Relaxed structures from a DFT study of AlMe2Cl adsorbed on hydroxylated α-Al2O3(0001), with 15.3 bridging OH per nm²

They can include metastable forms and reference structures, such as a clean host or a free molecule. Learned potentials proposed many of the starting structures, and made any amorphous part.

A slab (Al50C2ClH27O84), relaxed in r2SCAN+rVV10 with the first 35 atoms held:
164
Lattice="12.5758 0 0 -6.2879 10.891 0 0 0 28" pbc="T T F"
Al 0.001 0 5
Al 8.085 1.556 5
Al 3.594 3.112 5
Al -0.897 4.668 5
Al 7.187 6.224 5
Al 2.696 7.78 5
Al -1.796 9.335 5
O 11.002 0.59 5.137
O 1.299 1.069 5.137
O 3.871 1.453 5.137
O 6.511 2.146 5.137
O 9.383 2.625 5.137
O -0.621 3.009 5.137
O 2.019 3.702 5.137
O 4.892 4.181 5.137
O 7.464 4.565 5.137
O -2.472 5.258 5.137
O 0.401 5.737 5.137
O 2.972 6.121 5.137
O 5.612 6.814 5.137
O -4.091 7.293 5.137
O -1.519 7.677 5.137
O 1.121 8.369 5.137
O 3.994 8.848 5.137
O 6.565 9.233 5.137
O -3.37 9.925 5.137
O -0.498 10.404 5.137
O 2.074 10.789 5.137
Al 5.391 1.038 6.002
Al 0.899 2.594 6.002
Al 8.984 4.149 6.002
Al 4.492 5.705 6.002
Al 0.001 7.261 6.002
Al -4.49 8.817 6.002
Al 3.594 10.373 6.002
Al 2.695 0.518 6.282
Al 10.781 2.074 6.282
Al 6.29 3.632 6.28
Al 1.797 5.187 6.281
Al -2.695 6.742 6.279
Al 5.39 8.299 6.283
Al 0.899 9.854 6.279
O 4.276 0.066 7.279
O 6.788 0.559 7.28
O 9.596 0.931 7.28
O -0.214 1.621 7.28
O 2.3 2.12 7.287
O 5.108 2.491 7.281
O 7.868 3.175 7.279
O 10.383 3.668 7.274
O 0.621 4.043 7.284
O 3.377 4.733 7.283
O 5.887 5.224 7.28
O 8.699 5.599 7.274
O -1.115 6.288 7.274
O 1.401 6.782 7.278
O 4.203 7.155 7.282
O 6.97 7.844 7.278
O -3.093 8.337 7.274
O -0.286 8.713 7.277
O 2.478 9.403 7.28
O 4.991 9.893 7.279
O -4.775 10.268 7.277
Al 8.087 1.556 8.149
Al 3.6 3.116 8.149
Al -0.899 4.664 8.146
Al -1.801 9.333 8.146
Al 0.002 -0.001 8.153
Al 7.188 6.221 8.152
Al 2.693 7.781 8.154
Al 5.394 1.036 8.607
Al 0.905 2.594 8.62
Al 8.98 4.149 8.609
Al 4.492 5.711 8.615
Al -0.006 7.264 8.604
Al -4.499 8.813 8.611
Al 3.591 10.372 8.615
O 0.202 5.627 9.443
O 8.352 0.124 9.471
O 11.185 0.476 9.469
O 1.115 0.96 9.462
O 3.873 1.662 9.458
O 6.692 2.039 9.473
O 9.206 2.515 9.458
O -0.615 3.228 9.466
O 2.221 3.606 9.504
O 4.694 4.08 9.488
O 7.463 4.793 9.451
O -2.287 5.134 9.461
O 2.973 6.322 9.484
O 5.798 6.711 9.457
O 8.302 7.184 9.462
O -1.526 7.891 9.457
O 1.307 8.261 9.45
O 3.802 8.738 9.468
O 6.562 9.456 9.463
O -3.189 9.804 9.461
O -0.69 10.297 9.468
Al 2.694 0.5 10.39
Al 10.787 2.068 10.395
Al 6.307 3.658 10.403
Al 1.754 5.2 10.367
Al -2.695 6.72 10.389
Al 5.391 8.297 10.398
Al 0.891 9.85 10.376
Al 12.556 0.016 10.728
Al 8.079 1.591 10.712
Al 3.62 3.073 10.71
Al -0.917 4.673 10.72
Al 7.174 6.257 10.724
Al 2.674 7.806 10.732
Al -1.833 9.314 10.714
O 6.019 5.144 11.548
O 1.547 6.658 11.54
O 6.885 0.5 11.62
O 9.598 1.094 11.572
O -0.419 1.538 11.626
O 2.458 1.991 11.564
O 5.146 2.767 11.635
O 7.681 3.108 11.605
O -2.036 3.548 11.609
O 0.639 4.238 11.582
H 4.046 5.237 11.638
O 8.707 5.751 11.558
O -1.317 6.199 11.611
H -0.567 6.816 11.624
O 4.21 7.328 11.569
O 6.765 7.772 11.624
O -2.955 8.195 11.6
O -0.276 8.885 11.553
O 2.247 9.338 11.619
O 5.132 9.782 11.603
O -4.767 10.433 11.571
O -2.24 10.821 11.636
H 4.877 0.421 11.664
H 0.33 2.157 11.659
H 8.422 3.734 11.654
H 7.511 8.394 11.657
H 3.003 9.949 11.657
O 3.297 4.611 11.805
H 5.585 1.961 11.922
H 6.202 4.863 12.448
H 7.258 0.209 12.457
H 9.76 1.354 12.479
H 2.724 1.783 12.464
H -1.664 3.288 12.455
H 0.709 4.572 12.487
H 8.867 5.96 12.477
H 1.631 6.49 12.491
H 4.363 7.523 12.493
H -2.602 7.931 12.452
H -0.088 9.042 12.478
H 5.482 9.509 12.454
H -4.59 10.67 12.482
Al 3.376 4.357 13.688
H 5.311 6.151 13.998
H 3.713 1.769 14.112
H 1.988 2.201 14.256
C 3.012 2.559 14.408
H 5.856 4.516 14.382
C 4.994 5.195 14.424
Cl 1.62 5.554 14.385
H 3.126 2.658 15.494
H 4.814 5.373 15.489

A slab (Al49H21O84), relaxed in r2SCAN+rVV10 with the first 35 atoms held:
154
Lattice="12.5758 0 0 -6.2879 10.891 0 0 0 24" pbc="T T F"
Al 0.001 0 5
Al 8.085 1.556 5
Al 3.594 3.112 5
Al -0.897 4.668 5
Al 7.187 6.224 5
Al 2.696 7.78 5
Al -1.796 9.335 5
O 11.002 0.59 5.137
O 1.299 1.069 5.137
O 3.871 1.453 5.137
O 6.511 2.146 5.137
O 9.383 2.625 5.137
O -0.621 3.009 5.137
O 2.019 3.702 5.137
O 4.892 4.181 5.137
O 7.464 4.565 5.137
O -2.472 5.258 5.137
O 0.401 5.737 5.137
O 2.972 6.121 5.137
O 5.612 6.814 5.137
O -4.091 7.293 5.137
O -1.519 7.677 5.137
O 1.121 8.369 5.137
O 3.994 8.848 5.137
O 6.565 9.233 5.137
O -3.37 9.925 5.137
O -0.498 10.404 5.137
O 2.074 10.789 5.137
Al 5.391 1.038 6.002
Al 0.899 2.594 6.002
Al 8.984 4.149 6.002
Al 4.492 5.705 6.002
Al 0.001 7.261 6.002
Al -4.49 8.817 6.002
Al 3.594 10.373 6.002
Al 2.695 0.518 6.28
Al 10.78 2.075 6.28
Al 6.29 3.631 6.28
Al 1.797 5.188 6.281
Al -2.693 6.743 6.281
Al 5.389 8.299 6.281
Al 0.899 9.854 6.282
O 4.274 0.067 7.282
O 6.787 0.559 7.279
O 9.597 0.933 7.277
O -0.216 1.623 7.278
O 2.298 2.113 7.279
O 5.104 2.488 7.28
O 7.87 3.177 7.28
O 10.385 3.674 7.278
O 0.617 4.046 7.278
O 3.379 4.731 7.282
O 5.89 5.224 7.28
O 8.701 5.601 7.278
O -1.114 6.292 7.282
O 1.4 6.784 7.278
O 4.208 7.154 7.279
O 6.969 7.843 7.28
O -3.093 8.338 7.279
O -0.285 8.716 7.281
O 2.478 9.401 7.279
O 4.991 9.894 7.275
O -4.776 10.267 7.278
Al 3.592 3.109 8.147
Al 7.189 6.221 8.149
Al 6.286 10.889 8.148
Al 8.086 1.554 8.152
Al -0.892 4.672 8.152
Al 2.695 7.779 8.153
Al -1.798 9.335 8.155
Al 5.388 1.037 8.608
Al 0.895 2.596 8.608
Al 8.991 4.151 8.608
Al 4.488 5.704 8.612
Al 0.001 7.269 8.617
Al -4.499 8.815 8.611
Al 3.588 10.372 8.613
O 8.362 0.122 9.463
O 11.186 0.48 9.461
O 1.103 0.962 9.457
O 3.867 1.668 9.476
O 6.695 2.039 9.462
O 9.208 2.521 9.462
O -0.617 3.239 9.462
O 2.208 3.59 9.463
O 4.712 4.066 9.476
O 7.469 4.79 9.457
O -2.285 5.151 9.469
O 0.217 5.635 9.466
O 2.971 6.341 9.464
O 5.795 6.694 9.47
O 8.297 7.188 9.467
O -1.517 7.907 9.473
O 1.3 8.265 9.472
O 3.809 8.739 9.459
O 6.556 9.451 9.46
O -3.192 9.811 9.466
O -0.695 10.311 9.479
Al 2.66 0.503 10.375
Al 10.796 2.083 10.389
Al 6.313 3.626 10.363
Al 1.802 5.186 10.391
Al -2.693 6.746 10.39
Al 5.385 8.291 10.386
Al 0.895 9.872 10.421
Al 12.53 0.015 10.721
Al 8.112 1.565 10.724
Al 3.572 3.122 10.712
Al -0.915 4.697 10.725
Al 7.162 6.24 10.722
Al 2.668 7.81 10.721
Al -1.817 9.364 10.729
O 9.646 1.097 11.549
O 7.006 0.463 11.64
O -0.411 1.548 11.622
O 2.422 2.005 11.585
H 0.352 2.149 11.633
O 5.117 2.594 11.604
O 7.671 3.093 11.608
O -2.042 3.564 11.604
H 8.42 3.712 11.643
O 0.625 4.218 11.57
O 3.185 4.636 11.632
O 6.045 5.082 11.609
O 8.703 5.768 11.569
O -1.32 6.217 11.63
O 1.549 6.666 11.603
O 4.208 7.315 11.567
O 6.756 7.756 11.629
O -2.945 8.226 11.611
H 7.508 8.372 11.649
O -0.289 8.927 11.606
O 2.265 9.323 11.613
O 5.13 9.769 11.61
O -4.799 10.422 11.556
H 4.588 0.713 11.729
H 6.21 1 11.718
H 3.925 5.266 11.654
H -0.57 6.835 11.667
H 2.993 9.959 11.682
O -2.302 10.858 11.654
H -1.667 3.272 12.438
H 6.474 4.803 12.422
H -2.539 7.948 12.436
H 5.531 9.489 12.436
H 9.768 1.276 12.48
H 2.712 1.759 12.465
H 5.239 2.99 12.47
H 0.784 4.484 12.475
H 8.871 6.032 12.474
H 1.921 6.412 12.451
H 4.369 7.59 12.469
H -0.083 9.314 12.46
H -4.598 10.642 12.464

The free adsorbate (AlC2ClH6), relaxed in r2SCAN+rVV10:
10
AlC2ClH6
Al 0.295 -0.495 -0.012
C -1.636 -0.642 0.052
H -1.955 -1.151 0.966
H -2.009 -1.248 -0.778
H -2.141 0.325 0.016
C 1.343 1.134 -0.044
H 0.731 2.037 -0.01
H 1.96 1.181 -0.945
H 2.037 1.166 0.801
Cl 1.375 -2.309 -0.048
